Relaxed surfaces of Ta2SmTbNd4N8 (C2)

Miller indices refer to the conventional cell with roughly a = 12.1 Å, b = 6.9 Å, c = 5.9 Å, beta = 109.1°. A slab's termination, or an adsorbate's site, needn't be the most stable one. Unless it was free, the lattice is the bulk crystal's, which may come from another functional.

A (20-1) slab with N added as an adsorbate (17 N, 8 Nd, 2 Sm, 4 Ta and 2 Tb atoms), relaxed in r2SCAN with the first 16 atoms held:
33
Lattice="6.8862 0 0 -3.4431 6.9292 0 0 0 23.3059" pbc="T T F"
N 4.085 3.826 6.642
Nd 2.6 1.839 6.712
N 1.095 6.739 6.701
Nd -0.823 1.717 6.829
N 1.054 3.763 6.789
Tb -0.898 5.277 6.79
Ta 2.527 5.198 6.993
N -2.64 6.903 7.057
N 2.706 5.321 8.935
Nd 4.274 3.442 9.131
Ta 0.942 0 9.185
Sm 4.345 0 9.185
N 2.369 1.52 9.196
Nd 0.831 3.487 9.24
N -1.074 5.409 9.175
N -0.737 1.608 9.436
N 0.745 0.089 11.264
N 4.386 0.046 11.649
Ta 5.842 1.531 11.673
Tb 2.517 1.652 11.651
N 4.544 3.125 11.739
Nd -0.788 5.123 11.693
Nd 2.773 5.148 11.756
N 0.898 3.336 12.117
N 5.912 1.236 13.565
N -1.27 5.532 13.918
Ta 1.44 3.364 14.134
N 2.65 1.801 14.159
Nd 0.708 6.742 14.228
Sm 4.893 3.34 14.334
N 2.508 5.021 14.324
Nd 0.699 0.297 14.774
N 0.101 2.893 15.356

A (20-1) slab with N added as an adsorbate (17 N, 8 Nd, 2 Sm, 4 Ta and 2 Tb atoms), relaxed in r2SCAN with the first 16 atoms held:
33
Lattice="6.8862 0 0 -3.4431 6.9292 0 0 0 23.3059" pbc="T T F"
Sm 4.331 3.317 6.745
N -0.622 4.787 6.662
Nd 0.848 6.744 6.711
N 2.337 1.828 6.756
N 2.373 4.832 6.788
Nd -2.613 6.868 6.849
Ta 0.909 3.38 7.011
N -0.765 1.694 7.067
N 0.761 3.261 8.945
Nd -0.831 5.147 9.144
N 4.497 0.162 9.169
Tb 2.532 1.663 9.19
Ta 5.946 1.663 9.19
N 4.497 3.163 9.212
Nd 2.613 5.108 9.236
N 0.761 0.065 9.436
N -0.707 1.558 11.249
N 2.466 1.645 11.627
Sm 4.367 0.002 11.667
Ta 1.041 0.166 11.676
Nd 4.197 3.48 11.692
Nd 0.629 3.448 11.819
N -1.142 5.464 11.764
N 2.514 5.205 12.202
N 0.981 0.431 13.58
N 4.758 3.04 13.892
Ta 1.971 5.208 14.204
Nd 2.754 1.852 14.255
Tb -1.5 5.261 14.288
N 0.753 6.768 14.253
N 0.928 3.534 14.384
Nd -0.68 1.38 14.802
N 3.381 5.637 15.36

A (20-1) slab (16 N, 8 Nd, 2 Sm, 4 Ta and 2 Tb atoms), relaxed in r2SCAN with the first 16 atoms held:
32
Lattice="6.8862 0 0 -3.4431 6.9292 0 0 0 23.3059" pbc="T T F"
Sm 4.331 3.317 6.745
N -0.622 4.787 6.662
Nd 0.848 6.744 6.711
N 2.337 1.828 6.756
N 2.373 4.832 6.788
Nd -2.613 6.868 6.849
Ta 0.909 3.38 7.011
N -0.765 1.694 7.067
N 0.761 3.261 8.945
Nd -0.831 5.147 9.144
N 4.497 0.162 9.169
Tb 2.532 1.663 9.19
Ta 5.946 1.663 9.19
N 4.497 3.163 9.212
Nd 2.613 5.108 9.236
N 0.761 0.065 9.436
N -0.728 1.572 11.529
Nd 0.799 3.473 11.539
Sm 4.292 0.015 11.609
Nd 4.293 3.407 11.639
Ta 0.946 0.032 11.656
N 2.371 1.539 11.691
N 2.659 5.288 11.83
N -1.061 5.404 11.751
Ta 2.517 5.191 13.771
N -2.674 6.868 13.768
Nd 6.049 1.679 14.018
N 1.038 3.744 13.994
Tb -0.91 5.263 14.044
Nd 2.577 1.853 14.135
N 4.061 3.802 14.135
N 1.081 6.724 14.089
